Relaxed surfaces of RuAl (Pm-3m)

Miller indices refer to the conventional cell with roughly a = 3.0 Å. A slab's termination, or an adsorbate's site, needn't be the most stable one. Unless it was free, the lattice is the bulk crystal's, which may come from another functional.

A (210) slab (14 Al and 14 Ru atoms), relaxed in r2SCAN:
28
Lattice="2.9823 0 0 0 13.3373 0 0 0 23.7561" pbc="T T F"
Al 1.491 12.915 7.393
Ru 0 1.469 7.921
Ru 0 7.855 8.02
Al 1.491 3.436 8.619
Al 1.491 9.915 8.631
Ru 0 5.501 9.141
Ru 0 11.957 9.125
Al 1.491 0.684 9.892
Al 1.491 7.412 9.989
Ru 0 2.693 10.578
Ru 0 9.359 10.608
Al 1.491 4.701 11.144
Al 1.491 11.368 11.183
Ru 0 0 11.878
Ru 0 6.669 11.878
Al 1.491 1.969 12.573
Al 1.491 8.636 12.613
Ru 0 3.978 13.148
Ru 0 10.644 13.178
Al 1.491 5.925 13.767
Al 1.491 12.653 13.864
Ru 0 1.38 14.632
Ru 0 7.836 14.615
Al 1.491 3.422 15.125
Al 1.491 9.901 15.138
Ru 0 5.482 15.736
Ru 0 11.869 15.835
Al 1.491 0.423 16.364

A (210) slab with F added as an adsorbate (42 Al, 1 F and 42 Ru atoms), relaxed in r2SCAN with the first 45 atoms held:
85
Lattice="8.9469 0 0 0 13.3373 0 0 0 23.7561" pbc="T T F"
Al 1.491 12.915 6.143
Al 4.473 12.915 6.143
Al 7.456 12.915 6.143
Ru 0 1.469 6.671
Ru 2.982 1.469 6.671
Ru 5.965 1.469 6.671
Ru 0 7.855 6.77
Ru 2.982 7.855 6.77
Ru 5.965 7.855 6.77
Al 1.491 3.436 7.369
Al 4.473 3.436 7.369
Al 7.456 3.436 7.369
Al 1.491 9.915 7.381
Al 4.473 9.915 7.381
Al 7.456 9.915 7.381
Ru 0 5.501 7.891
Ru 2.982 5.501 7.891
Ru 5.965 5.501 7.891
Ru 0 11.957 7.875
Ru 2.982 11.957 7.875
Ru 5.965 11.957 7.875
Al 1.491 0.684 8.642
Al 4.473 0.684 8.642
Al 7.456 0.684 8.642
Al 1.491 7.412 8.739
Al 4.473 7.412 8.739
Al 7.456 7.412 8.739
Ru 0 2.693 9.328
Ru 2.982 2.693 9.328
Ru 5.965 2.693 9.328
Ru 0 9.359 9.358
Ru 2.982 9.359 9.358
Ru 5.965 9.359 9.358
Al 1.491 4.701 9.894
Al 4.473 4.701 9.894
Al 7.456 4.701 9.894
Al 1.491 11.368 9.933
Al 4.473 11.368 9.933
Al 7.456 11.368 9.933
Ru 0 0 10.628
Ru 2.982 0 10.628
Ru 5.965 0 10.628
Ru 0 6.669 10.628
Ru 2.982 6.669 10.628
Ru 5.965 6.669 10.628
Al 1.491 1.972 11.315
Al 4.468 1.971 11.316
Al 7.461 1.971 11.316
Al 1.491 8.643 11.359
Al 4.472 8.645 11.363
Al 7.457 8.645 11.363
Ru 0.001 3.979 11.899
Ru 2.982 3.979 11.899
Ru 5.965 3.979 11.902
Ru 5.965 10.644 11.934
Ru 0.005 10.651 11.932
Ru 2.978 10.651 11.932
Al 1.491 5.922 12.501
Al 4.473 5.92 12.504
Al 7.456 5.92 12.504
Al 1.491 12.682 12.616
Al 4.474 12.652 12.607
Al 7.455 12.652 12.607
Ru 0.007 1.376 13.39
Ru 2.976 1.376 13.39
Ru 5.965 1.38 13.363
Ru 2.985 7.827 13.371
Ru 5.965 7.828 13.376
Ru 8.944 7.827 13.371
Al 1.491 3.414 13.873
Al 4.466 3.418 13.871
Al 7.464 3.418 13.871
Al 1.491 9.881 13.871
Al 4.466 9.912 13.888
Al 7.463 9.912 13.888
Ru 0.012 5.507 14.481
Ru 2.97 5.507 14.481
Ru 5.965 5.511 14.48
Ru 0.038 11.888 14.561
Ru 2.944 11.888 14.561
Ru 5.965 11.877 14.588
Al 4.477 0.427 15.096
Al 7.452 0.427 15.096
Al 1.491 0.554 15.294
F 1.491 1.091 16.881

A (210) slab with F added as an adsorbate (42 Al, 1 F and 42 Ru atoms), relaxed in r2SCAN with the first 45 atoms held:
85
Lattice="8.9469 0 0 0 13.3373 0 0 0 23.7561" pbc="T T F"
Al 1.491 12.915 6.143
Al 4.473 12.915 6.143
Al 7.456 12.915 6.143
Ru 0 1.469 6.671
Ru 2.982 1.469 6.671
Ru 5.965 1.469 6.671
Ru 0 7.855 6.77
Ru 2.982 7.855 6.77
Ru 5.965 7.855 6.77
Al 1.491 3.436 7.369
Al 4.473 3.436 7.369
Al 7.456 3.436 7.369
Al 1.491 9.915 7.381
Al 4.473 9.915 7.381
Al 7.456 9.915 7.381
Ru 0 5.501 7.891
Ru 2.982 5.501 7.891
Ru 5.965 5.501 7.891
Ru 0 11.957 7.875
Ru 2.982 11.957 7.875
Ru 5.965 11.957 7.875
Al 1.491 0.684 8.642
Al 4.473 0.684 8.642
Al 7.456 0.684 8.642
Al 1.491 7.412 8.739
Al 4.473 7.412 8.739
Al 7.456 7.412 8.739
Ru 0 2.693 9.328
Ru 2.982 2.693 9.328
Ru 5.965 2.693 9.328
Ru 0 9.359 9.358
Ru 2.982 9.359 9.358
Ru 5.965 9.359 9.358
Al 1.491 4.701 9.894
Al 4.473 4.701 9.894
Al 7.456 4.701 9.894
Al 1.491 11.368 9.933
Al 4.473 11.368 9.933
Al 7.456 11.368 9.933
Ru 0 0 10.628
Ru 2.982 0 10.628
Ru 5.965 0 10.628
Ru 0 6.669 10.628
Ru 2.982 6.669 10.628
Ru 5.965 6.669 10.628
Al 1.518 1.976 11.298
Al 4.473 1.973 11.348
Al 7.428 1.976 11.298
Al 4.473 8.645 11.347
Al 1.49 8.643 11.366
Al 7.457 8.643 11.366
Ru 0 3.963 11.883
Ru 2.978 3.99 11.911
Ru 5.969 3.99 11.911
Ru 2.991 10.648 11.928
Ru 5.956 10.648 11.928
Ru 0 10.652 11.947
Al 1.455 5.937 12.507
Al 4.473 5.899 12.515
Al 7.492 5.937 12.507
Al 1.521 12.666 12.596
Al 4.473 12.664 12.639
Al 7.426 12.666 12.596
Ru 0 1.354 13.283
Ru 2.958 1.382 13.431
Ru 5.989 1.382 13.431
Ru 3.032 7.808 13.376
Ru 5.915 7.808 13.376
Ru 0 7.88 13.355
Al 1.482 3.4 13.86
Al 4.473 3.433 13.886
Al 7.465 3.4 13.86
Al 1.562 9.852 13.88
Al 7.385 9.852 13.88
Al 4.473 9.956 13.908
Ru 0 5.377 14.491
Ru 2.883 5.546 14.48
Ru 6.064 5.546 14.48
Ru 0 11.783 14.462
Ru 2.93 11.913 14.61
Ru 6.017 11.913 14.61
Al 4.473 0.424 15.141
Al 1.368 0.457 15.177
Al 7.579 0.457 15.177
F 0 0.854 16.448

A (210) slab with F added as an adsorbate (42 Al, 1 F and 42 Ru atoms), relaxed in r2SCAN with the first 45 atoms held:
85
Lattice="8.9469 0 0 0 13.3373 0 0 0 23.7561" pbc="T T F"
Al 1.491 12.915 6.143
Al 4.473 12.915 6.143
Al 7.456 12.915 6.143
Ru 0 1.469 6.671
Ru 2.982 1.469 6.671
Ru 5.965 1.469 6.671
Ru 0 7.855 6.77
Ru 2.982 7.855 6.77
Ru 5.965 7.855 6.77
Al 1.491 3.436 7.369
Al 4.473 3.436 7.369
Al 7.456 3.436 7.369
Al 1.491 9.915 7.381
Al 4.473 9.915 7.381
Al 7.456 9.915 7.381
Ru 0 5.501 7.891
Ru 2.982 5.501 7.891
Ru 5.965 5.501 7.891
Ru 0 11.957 7.875
Ru 2.982 11.957 7.875
Ru 5.965 11.957 7.875
Al 1.491 0.684 8.642
Al 4.473 0.684 8.642
Al 7.456 0.684 8.642
Al 1.491 7.412 8.739
Al 4.473 7.412 8.739
Al 7.456 7.412 8.739
Ru 0 2.693 9.328
Ru 2.982 2.693 9.328
Ru 5.965 2.693 9.328
Ru 0 9.359 9.358
Ru 2.982 9.359 9.358
Ru 5.965 9.359 9.358
Al 1.491 4.701 9.894
Al 4.473 4.701 9.894
Al 7.456 4.701 9.894
Al 1.491 11.368 9.933
Al 4.473 11.368 9.933
Al 7.456 11.368 9.933
Ru 0 0 10.628
Ru 2.982 0 10.628
Ru 5.965 0 10.628
Ru 0 6.669 10.628
Ru 2.982 6.669 10.628
Ru 5.965 6.669 10.628
Al 1.492 2 11.321
Al 4.456 1.978 11.309
Al 7.472 1.978 11.308
Al 1.491 8.623 11.367
Al 4.472 8.642 11.361
Al 7.458 8.643 11.361
Ru 5.964 3.964 11.9
Ru 0.011 10.636 11.921
Ru 2.972 10.636 11.92
Ru 5.964 10.637 11.91
Ru 0.001 4.011 11.997
Ru 2.981 4.012 12.001
Al 4.521 5.955 12.442
Al 7.409 5.954 12.442
Al 1.494 5.949 12.584
Al 1.493 12.639 12.601
Al 4.47 12.619 12.6
Al 7.456 12.618 12.599
Ru 5.963 1.312 13.348
Ru 5.967 7.908 13.347
Ru 2.987 1.339 13.375
Ru 8.939 1.334 13.369
Ru 3.009 7.819 13.39
Ru 8.921 7.815 13.393
Al 1.486 3.303 13.947
Al 4.517 3.321 13.872
Al 7.409 3.321 13.867
Al 1.491 9.879 13.888
Al 4.467 9.914 13.863
Al 7.463 9.914 13.863
Ru 5.968 5.413 14.452
Ru 3.407 5.607 14.54
Ru 8.546 5.608 14.537
Ru 0.007 11.857 14.58
Ru 2.974 11.857 14.582
Ru 5.965 11.857 14.588
Al 1.489 0.42 15.111
Al 4.469 0.406 15.113
Al 7.46 0.408 15.113
F 1.403 4.264 15.44
